Relaxed surfaces of Sc5O4 (P-3m1)

Miller indices refer to the conventional cell with roughly a = 3.2 Å, c = 12.7 Å. A slab's termination, or an adsorbate's site, needn't be the most stable one. Unless it was free, the lattice is the bulk crystal's, which may come from another functional.

A (01-13) slab (20 O and 25 Sc atoms), relaxed in r2SCAN:
45
Lattice="3.1695 0 0 -1.5847 15.3107 0 0 0 24.7791" pbc="T T F"
O 1.585 9.225 7.445
Sc 0 7.669 7.477
O 0 0.025 7.745
O 1.585 12.272 7.736
Sc 0 10.69 7.767
O 0 3.082 7.871
Sc 1.585 4.663 7.997
Sc 0 13.829 7.965
Sc 1.585 1.556 8.053
Sc 1.585 9.001 9.788
O 0 10.666 9.881
Sc 1.585 12.151 9.989
Sc 1.585 15.295 10.03
Sc 0 3.135 10.106
O 0 13.711 10.139
O 1.585 1.554 10.242
Sc 0 6.281 10.205
O 1.585 4.634 10.302
Sc 0 10.52 12.141
O 1.585 12.168 12.206
Sc 0 13.635 12.331
Sc 1.585 1.476 12.39
O 0 3.045 12.42
Sc 1.585 4.628 12.449
O 1.585 15.218 12.359
O 0 6.095 12.573
Sc 1.585 7.743 12.638
O 1.585 1.398 14.537
O 0 13.629 14.477
O 1.585 4.553 14.64
Sc 1.585 11.982 14.574
Sc 0 2.968 14.749
Sc 1.585 15.128 14.674
Sc 0 6.112 14.79
O 1.585 7.598 14.898
Sc 0 9.262 14.991
Sc 1.585 1.397 16.726
Sc 1.585 4.434 16.814
Sc 0 13.6 16.782
O 1.585 15.181 16.908
O 0 2.927 17.034
O 0 5.992 17.043
Sc 1.585 7.573 17.012
O 0 9.038 17.335
Sc 1.585 10.594 17.302

A (01-14) slab (20 O and 25 Sc atoms), relaxed in r2SCAN with the first 18 atoms held:
45
Lattice="3.1695 0 0 0 16.9457 0 0 0 25.2167" pbc="T T F"
Sc 0 9.857 11.215
O 1.585 8.188 11.433
Sc 0 6.704 11.494
O 1.585 5.13 11.632
Sc 0 3.557 11.769
O 1.585 1.983 11.906
Sc 0 0.41 12.043
O 1.585 15.871 12.105
Sc 0 14.203 12.323
Sc 1.585 11.635 13.306
O 0 9.967 13.524
Sc 1.585 8.482 13.585
O 0 6.909 13.722
Sc 1.585 5.335 13.86
O 0 3.762 13.997
Sc 1.585 2.188 14.134
O 0 0.704 14.196
Sc 1.585 15.981 14.414
O 1.585 1.175 7.641
Sc 0 16.899 7.693
O 1.585 15.314 7.765
O 1.585 12.262 7.904
Sc 0 13.727 7.969
Sc 0 10.726 8.187
Sc 1.585 7.992 9.161
O 0 6.4 9.276
O 0 3.377 9.538
Sc 1.585 4.903 9.512
Sc 1.585 1.871 9.609
O 0 0.192 9.809
O 0 14.046 10.048
Sc 1.585 15.513 9.996
Sc 1.585 12.405 10.243
Sc 0 13.364 15.402
O 1.585 11.677 15.548
O 1.585 8.6 15.763
Sc 0 10.186 15.767
Sc 0 7.037 15.864
Sc 0 4.029 16.105
O 1.585 5.56 16.16
O 1.585 2.528 16.346
Sc 0 0.943 16.452
Sc 1.585 15.155 17.415
Sc 1.585 12.199 17.642
O 0 13.704 17.741

A (01-12) slab (20 O and 25 Sc atoms), relaxed in r2SCAN:
45
Lattice="3.1695 0 0 0 14.0266 0 0 0 27.7021" pbc="T T F"
Sc 0 8.2 7.467
O 1.585 9.638 7.715
Sc 0 11.008 8.292
O 1.585 12.538 8.594
Sc 0 0.007 9.001
O 1.585 1.501 9.036
Sc 0 2.921 9.564
O 1.585 4.441 9.777
Sc 0 6.049 9.888
Sc 1.585 8.905 9.97
O 0 10.574 10.356
Sc 1.585 11.991 10.767
O 0 13.512 11.109
Sc 1.585 1.081 11.304
O 0 2.619 11.728
Sc 1.585 4.163 11.91
O 0 5.583 12.288
Sc 1.585 7.219 12.527
Sc 0 10.028 12.568
O 1.585 11.641 12.928
Sc 0 13.077 13.263
O 1.585 0.606 13.561
Sc 0 2.149 13.851
O 1.585 3.691 14.141
Sc 0 5.247 14.439
O 1.585 6.683 14.775
Sc 0 8.295 15.134
Sc 1.585 11.105 15.175
O 0 12.741 15.414
Sc 1.585 0.134 15.792
O 0 1.678 15.974
Sc 1.585 3.216 16.398
O 0 4.812 16.593
Sc 1.585 6.332 16.935
O 0 7.75 17.346
Sc 1.585 9.419 17.732
Sc 0 12.274 17.814
O 1.585 13.883 17.925
Sc 0 1.376 18.138
O 1.585 2.796 18.666
Sc 0 4.29 18.701
O 1.585 5.786 19.109
Sc 0 7.316 19.41
O 1.585 8.686 19.987
Sc 0 10.124 20.236

A (0001) slab (4 O and 5 Sc atoms), relaxed in r2SCAN with the first 3 atoms held:
9
Lattice="3.1695 0 0 -1.5847 2.7449 0 0 0 26.5203" pbc="T T F"
Sc 1.585 0.915 11.312
O 0 0 12.483
Sc 0 1.83 13.895
O 1.585 0.915 7.787
Sc 0 0 8.548
O 0 1.83 9.988
Sc 1.585 0.915 16.567
O 0 0 17.847
Sc 0 1.83 19.121
